Relaxed surfaces of Ba4P2O (Cmce)

Miller indices refer to the conventional cell with roughly a = 7.2 Å, b = 16.6 Å, c = 7.6 Å. A slab's termination, or an adsorbate's site, needn't be the most stable one. Unless it was free, the lattice is the bulk crystal's, which may come from another functional.

A (131) slab (24 Ba, 6 O and 12 P atoms), relaxed in r2SCAN+rVV10 with the first 16 atoms held:
42
Lattice="10.3137 0 0 -2.9179 11.3261 0 0 0 26.8754" pbc="T T F"
Ba 4.613 5.858 11.443
Ba 7.713 8.983 11.666
Ba 5.044 1.974 11.756
Ba 0.091 5.444 11.886
P 2.351 3.467 13
P 7.737 3.318 13.16
Ba 4.817 11.11 13.236
O 0 0 13.438
O 5.157 0 13.438
Ba 2.578 0.216 13.64
P -0.341 8.008 13.715
P 5.045 7.859 13.875
Ba 7.305 5.882 14.989
Ba 2.352 9.352 15.119
Ba -0.317 2.343 15.209
Ba 2.782 5.468 15.433
Ba 4.91 0.729 8.293
Ba -0.364 6.12 8.261
Ba 4.921 8.469 8.472
O 4.948 2.889 9.354
Ba 2.429 3.5 9.455
P 2.387 6.819 9.471
O -0.206 4.016 9.599
P 7.209 6.691 9.584
Ba 7.513 3.542 9.756
P 4.486 11.226 9.984
P 2.596 0.076 10.256
Ba -0.088 1.509 11.2
Ba 1.82 9.331 11.365
Ba 5.576 1.995 15.511
Ba 7.484 9.818 15.676
P 4.799 11.25 16.619
P 2.91 0.1 16.891
Ba -0.117 7.784 17.12
P 0.187 4.635 17.291
O 7.601 7.31 17.276
P 5.009 4.507 17.404
Ba 4.967 7.826 17.421
O 2.448 8.437 17.521
Ba 2.474 2.857 18.404
Ba 7.76 5.206 18.614
Ba 2.486 10.598 18.582

A (010) slab (16 Ba, 4 O and 8 P atoms), relaxed in r2SCAN+rVV10 with the first 8 atoms held:
28
Lattice="7.1311 0 0 0 7.4512 0 0 0 29.9227" pbc="T T F"
P 0 3.884 13.058
P 3.566 7.293 13.058
Ba 3.566 4.165 13.743
Ba 0 7.012 13.743
Ba 3.566 0.439 16.18
Ba 0 3.287 16.18
P 0 0.159 16.865
P 3.566 3.567 16.865
Ba 0 0.446 7.901
Ba 3.566 3.279 7.901
P 3.566 0.208 8.594
P 0 3.517 8.594
Ba 1.783 5.588 10.445
Ba 5.348 5.588 10.445
O 0 0.046 10.461
O 3.566 3.68 10.461
Ba 1.783 1.863 11.022
Ba 5.348 1.863 11.022
Ba 1.783 5.588 18.901
Ba 5.348 5.588 18.901
Ba 1.783 1.863 19.477
Ba 5.348 1.863 19.477
O 0 3.772 19.462
O 3.566 7.405 19.462
P 3.566 3.934 21.329
P 0 7.243 21.329
Ba 0 4.172 22.021
Ba 3.566 7.005 22.021

A (100) slab (24 Ba, 6 O and 12 P atoms), relaxed in r2SCAN+rVV10 with the first 18 atoms held:
42
Lattice="7.4512 0 0 0 16.5602 0 0 0 26.4967" pbc="T T F"
Ba 1.863 0.296 11.466
Ba 5.588 7.984 11.466
Ba 1.863 8.576 11.466
Ba 5.588 16.264 11.466
O 0 0 13.248
P 3.884 2.236 13.248
Ba 7.012 2.921 13.248
Ba 3.287 5.359 13.248
P 0.159 6.044 13.248
O 3.726 8.28 13.248
P 7.293 10.516 13.248
Ba 4.165 11.201 13.248
Ba 0.439 13.639 13.248
P 3.567 14.324 13.248
Ba 1.863 0.296 15.031
Ba 5.588 7.984 15.031
Ba 1.863 8.576 15.031
Ba 5.588 16.264 15.031
Ba 1.138 0.051 8.114
Ba 2.587 8.331 8.114
O 3.242 0.099 9.389
O 0.483 8.379 9.389
Ba 4.099 2.766 9.776
Ba 7.078 11.046 9.776
P 7.287 2.28 9.909
Ba 0.355 5.417 9.905
P 3.515 5.943 9.941
P 3.89 10.56 9.909
Ba 3.371 13.697 9.905
P 0.21 14.223 9.941
P 7.241 2.337 16.556
Ba 4.08 2.863 16.591
P 3.561 6 16.588
P 3.936 10.617 16.556
Ba 7.097 11.143 16.591
P 0.164 14.28 16.588
Ba 0.374 5.514 16.721
Ba 3.352 13.794 16.721
O 6.968 8.181 17.108
O 4.209 16.461 17.108
Ba 4.864 8.229 18.383
Ba 6.313 16.509 18.383

A (001) slab (16 Ba, 4 O and 8 P atoms), relaxed in r2SCAN+rVV10 with the first 12 atoms held:
28
Lattice="7.1311 0 0 -3.5656 8.2801 0 0 0 30.7024" pbc="T T F"
Ba 3.566 5.359 13.049
P 0 6.044 13.33
O 0 0 13.488
P 3.566 2.236 13.647
Ba 0 2.921 13.927
Ba -1.783 7.984 15.351
Ba 1.783 7.984 15.351
Ba 3.566 2.921 16.775
P 0 2.236 17.055
O 3.566 0 17.214
P 3.566 6.044 17.373
Ba 0 5.359 17.653
Ba 5.896 0.046 8.298
O 3.86 0.227 9.648
Ba 3.374 2.841 9.715
P -0.061 2.366 10.001
P 3.448 6.021 10.014
Ba -0.074 5.466 10.144
Ba 1.696 0.138 11.458
Ba 5.219 0.269 11.847
Ba 1.654 0.269 18.855
Ba 5.262 0.138 19.245
Ba 3.491 5.466 20.558
P 3.505 2.366 20.702
P -0.118 6.021 20.689
Ba -0.192 2.841 20.987
O 0.294 0.227 21.054
Ba 2.33 0.046 22.404

A (110) slab (32 Ba, 8 O and 16 P atoms), relaxed in r2SCAN+rVV10 with the first 22 atoms held:
56
Lattice="9.0152 0 0 0 14.9024 0 0 0 28.8993" pbc="T T F"
Ba 2.683 0.439 12.33
Ba 2.683 7.89 12.33
Ba 8.038 1.863 12.695
Ba 8.038 9.314 12.695
Ba 8.582 5.588 12.929
Ba 8.582 13.04 12.929
Ba 4.922 4.165 13.294
Ba 4.922 11.616 13.294
P 5.551 7.293 13.565
P 5.551 14.744 13.565
O 7.605 3.726 14.45
O 7.605 11.177 14.45
P 0.644 0.159 15.334
P 0.644 7.61 15.334
Ba 1.273 3.287 15.605
Ba 1.273 10.738 15.605
Ba 6.628 1.863 15.97
Ba 6.628 9.314 15.97
Ba 7.172 5.588 16.204
Ba 7.172 13.04 16.204
Ba 3.512 7.012 16.569
Ba 3.512 14.463 16.569
O 2.154 3.586 8.357
Ba 4.346 2.801 8.483
P 3.358 14.742 9.191
Ba 0.628 2.021 9.33
P 3.386 8.015 9.267
Ba 4.221 11.027 9.347
Ba 0.504 9.3 9.446
Ba 1.43 5.53 9.542
Ba 0.836 13.056 9.599
Ba 6.188 6.861 10.236
P 6.824 3.734 10.441
Ba 6.212 14.589 10.395
P 7.023 11.414 10.461
O 8.792 7.492 10.866
O 8.961 14.842 10.994
P 1.998 11.058 11.923
P 1.955 3.593 12.25
P 4.24 11.309 16.649
P 4.197 3.845 16.976
O 6.249 0.061 17.905
O 6.418 7.411 18.033
P 8.187 3.489 18.439
Ba 8.998 0.314 18.504
P 8.386 11.169 18.459
Ba 0.006 8.042 18.664
Ba 5.359 1.847 19.3
Ba 4.765 9.372 19.357
Ba 5.69 5.603 19.453
Ba 1.974 3.876 19.552
P 2.808 6.887 19.633
Ba 5.567 12.881 19.569
P 2.836 0.161 19.709
Ba 1.849 12.102 20.416
O 4.041 11.316 20.542

A (111) slab (24 Ba, 6 O and 12 P atoms), relaxed in r2SCAN+rVV10 with the first 19 atoms held:
42
Lattice="9.0152 0 0 -2.8204 9.9206 0 0 0 30.068" pbc="T T F"
Ba 3.512 8.828 12.329
Ba 8.038 2.403 12.819
O 0 0 12.907
O -1.41 4.96 12.907
Ba -1.843 7.518 12.995
Ba 2.683 1.093 13.485
Ba 1.273 5.393 14.065
P 4.141 6.658 14.598
P 5.551 1.459 14.807
Ba 6.628 4.565 15.279
Ba 5.761 9.68 15.455
P 0.644 2.865 15.927
P -0.767 7.587 16.136
Ba 2.101 8.851 16.669
Ba 3.512 3.232 17.249
Ba 5.218 6.727 17.739
O 6.195 4.324 17.827
O 4.785 9.284 17.827
Ba 7.172 1.921 17.915
Ba 0.447 2.873 8.032
O 0.398 5.586 8.137
Ba -0.999 7.837 8.059
O 1.728 0.584 8.167
Ba 3.901 1.176 9.339
Ba 2.478 6.218 9.303
P 6.856 2.229 9.905
P 5.493 7.047 10.11
Ba 0.26 0.135 10.284
Ba -0.908 5.14 10.358
P 0.612 8.352 10.951
P 1.999 3.319 11.075
Ba 4.913 4.444 11.919
Ba -0.064 5.254 18.323
Ba -1.439 9.82 18.561
P 4.255 0.921 19.612
P 2.829 5.758 19.794
P -1.88 7.254 20.366
Ba 4.439 9.213 20.434
Ba 5.961 4.307 20.488
P -0.418 2.242 20.552
Ba 0.887 7.913 21.197
Ba 2.293 2.993 21.311

A (110) slab (16 Ba, 4 O and 8 P atoms), relaxed in r2SCAN+rVV10 with the first 8 atoms held:
28
Lattice="7.4512 0 0 0 9.0152 0 0 0 28.6652" pbc="T T F"
O 3.726 1.41 12.695
P 7.293 3.464 13.58
Ba 4.165 4.093 13.851
Ba 5.588 0.433 14.216
Ba 1.863 0.977 14.45
Ba 0.439 6.332 14.815
P 3.567 6.961 15.086
O 0 0 15.97
Ba 2.468 3.628 8.081
Ba 0.269 0.462 8.546
P 3.323 0.758 8.723
O 0.325 2.903 9.248
P 3.794 4.772 10.641
Ba 5.402 1.996 10.738
Ba 6.989 5.31 10.75
Ba 1.749 2.344 11.344
Ba 3.306 7.785 11.342
P 0.021 8.365 11.641
P 3.746 2.06 17.024
Ba 7.031 2.64 17.323
Ba 5.475 8.082 17.322
Ba 3.264 5.115 17.915
Ba 1.676 8.429 17.928
P 0.068 5.653 18.024
O 4.05 7.523 19.418
P 7.049 0.653 19.942
Ba 3.995 0.948 20.119
Ba 6.193 6.798 20.585

A (010) slab (24 Ba, 6 O and 12 P atoms), relaxed in r2SCAN+rVV10 with the first 14 atoms held:
42
Lattice="7.1311 0 0 0 7.4512 0 0 0 38.2028" pbc="T T F"
Ba 3.566 0.439 16.18
Ba 0 3.287 16.18
P 0 0.159 16.865
P 3.566 3.567 16.865
Ba 1.783 5.588 18.805
Ba 5.348 5.588 18.805
O 3.566 0 19.101
O 0 3.726 19.101
Ba 1.783 1.863 19.397
Ba 5.348 1.863 19.397
P 3.566 3.884 21.338
P 0 7.293 21.338
Ba 0 4.165 22.023
Ba 3.566 7.012 22.023
Ba 0 0.445 7.925
Ba 3.566 3.281 7.925
P 3.566 0.212 8.621
P 0 3.514 8.621
O 0 0.048 10.484
O 3.566 3.677 10.484
Ba 1.783 5.588 10.47
Ba 5.348 5.588 10.47
Ba 1.783 1.863 11.044
Ba 5.348 1.863 11.044
P 0 3.911 13.081
P 3.566 7.266 13.081
Ba 3.566 4.158 13.776
Ba 0 7.019 13.776
Ba 0 0.432 24.427
Ba 3.566 3.293 24.427
P 3.566 0.186 25.122
P 0 3.54 25.122
Ba 1.783 5.588 27.159
Ba 5.348 5.588 27.159
Ba 1.783 1.863 27.732
Ba 5.348 1.863 27.732
O 3.566 3.774 27.719
O 0 7.403 27.719
P 0 3.938 29.582
P 3.566 7.239 29.582
Ba 3.566 4.17 30.278
Ba 0 7.006 30.278
